Relaxed structures: SrRhO6At

One point defect at a time was put into SrRhO6At: Sr interstitial; At interstitial; H interstitial. The perfect cell has 27 atoms. Its lattice was held, and the atoms relaxed.

SrRhO6At (P312), relaxed in r2SCAN (VASP):
{"group": "P312", "cell": {"a": 5.354, "c": 5.38}, "sites": [["At", "1f", "2/3", "1/3", 0.5], ["O", "6l", 0.0101, 0.3719, 0.7051], ["Rh", "1d", "1/3", "2/3", 0.5], ["Sr", "1a", 0, 0, 0]]}

SrRhO6At (P312), relaxed in BEEF-vdW (VASP):
{"group": "P312", "cell": {"a": 5.441, "c": 5.432}, "sites": [["At", "1f", "2/3", "1/3", 0.5], ["O", "6l", 0.0122, 0.3736, 0.706], ["Rh", "1d", "1/3", "2/3", 0.5], ["Sr", "1a", 0, 0, 0]]}

A neutral Sr interstitial in SrRhO6At (P312), 27-atom cell, relaxed in r2SCAN (VASP):
{"group": "R32", "cell": {"a": 9.273, "c": 16.139}, "sites": [["At", "3b", 0, 0, 0.5], ["At", "6c", 0, 0, 0.1916], ["O", "18f", 0.0722, 0.864, 0.4275], ["O", "18f", 0.0914, 0.8552, 0.7536], ["O", "18f", 0.1008, 0.89, 0.1095], ["Rh", "9e", 0, 0.6685, 0.5], ["Sr", "3a", 0, 0, 0], ["Sr", "9d", 0, 0.3617, 0]]}

A neutral Sr interstitial in SrRhO6At (P312), 27-atom cell, relaxed in PBEsol (VASP):
{"group": "R32", "cell": {"a": 9.295, "c": 15.944}, "sites": [["At", "3a", 0, 0, 0], ["At", "6c", 0, 0, 0.3058], ["O", "18f", 0.0702, 0.8598, 0.9261], ["O", "18f", 0.0914, 0.5709, 0.9208], ["O", "18f", 0.0987, 0.8893, 0.6106], ["Rh", "9d", 0, 0.6671, 0], ["Sr", "3b", 0, 0, 0.5], ["Sr", "9e", 0, 0.3616, 0.5]]}

A neutral Sr interstitial in SrRhO6At (P312), 27-atom cell, relaxed in BEEF-vdW (VASP):
{"group": "R32", "cell": {"a": 9.423, "c": 16.296}, "sites": [["At", "3a", 0, 0, 0], ["At", "6c", 0, 0, 0.309], ["O", "18f", 0.0725, 0.8631, 0.9275], ["O", "18f", 0.0911, 0.8566, 0.2538], ["O", "18f", 0.0995, 0.8888, 0.6085], ["Rh", "9d", 0, 0.668, 0], ["Sr", "3b", 0, 0, 0.5], ["Sr", "9e", 0, 0.3628, 0.5]]}

A neutral At interstitial in SrRhO6At (P312), 27-atom cell, relaxed in r2SCAN (VASP):
{"group": "R32", "cell": {"a": 9.273, "c": 16.139}, "sites": [["At", "3a", 0, 0, 0], ["At", "3b", 0, 0, 0.5], ["At", "6c", 0, 0, 0.204], ["O", "18f", 0.0645, 0.8604, 0.4248], ["O", "18f", 0.0844, 0.5697, 0.4187], ["O", "18f", 0.1015, 0.2086, 0.1232], ["Rh", "9e", 0, 0.6671, 0.5], ["Sr", "9d", 0, 0.3544, 0]]}

A neutral At interstitial in SrRhO6At (P312), 27-atom cell, relaxed in PBEsol (VASP):
{"group": "R32", "cell": {"a": 9.295, "c": 15.944}, "sites": [["At", "3a", 0, 0, 0], ["At", "3b", 0, 0, 0.5], ["At", "6c", 0, 0, 0.2939], ["O", "18f", 0.0633, 0.8567, 0.9236], ["O", "18f", 0.0806, 0.5655, 0.9197], ["O", "18f", 0.1037, 0.2087, 0.6226], ["Rh", "9d", 0, 0.666, 0], ["Sr", "9e", 0, 0.355, 0.5]]}

A neutral At interstitial in SrRhO6At (P312), 27-atom cell, relaxed in BEEF-vdW (VASP):
{"group": "R32", "cell": {"a": 9.423, "c": 16.296}, "sites": [["At", "3a", 0, 0, 0], ["At", "3b", 0, 0, 0.5], ["At", "6c", 0, 0, 0.2994], ["O", "18f", 0.066, 0.8602, 0.9252], ["O", "18f", 0.0906, 0.5722, 0.9187], ["O", "18f", 0.1051, 0.2129, 0.6194], ["Rh", "9d", 0, 0.6674, 0], ["Sr", "9e", 0, 0.3567, 0.5]]}

A neutral H interstitial in SrRhO6At (P312), 27-atom cell, spin-polarized, relaxed in r2SCAN (VASP):
{"group": "R32", "cell": {"a": 9.273, "c": 16.139}, "sites": [["At", "3b", 0, 0, 0.5], ["At", "6c", 0, 0, 0.1674], ["H", "3a", 0, 0, 0], ["O", "18f", 0.0876, 0.8712, 0.7644], ["O", "18f", 0.0877, 0.8727, 0.4312], ["O", "18f", 0.093, 0.8733, 0.1002], ["Rh", "9e", 0, 0.6677, 0.5], ["Sr", "9d", 0, 0.3344, 0]]}

A neutral H interstitial in SrRhO6At (P312), 27-atom cell, spin-polarized, relaxed in BEEF-vdW (VASP):
{"group": "R32", "cell": {"a": 9.423, "c": 16.296}, "sites": [["At", "3a", 0, 0, 0], ["At", "6c", 0, 0, 0.3329], ["H", "3b", 0, 0, 0.5], ["O", "18f", 0.087, 0.8715, 0.9309], ["O", "18f", 0.0872, 0.8704, 0.2644], ["O", "18f", 0.0928, 0.8718, 0.5997], ["Rh", "9d", 0, 0.6679, 0], ["Sr", "9e", 0, 0.3349, 0.5]]}
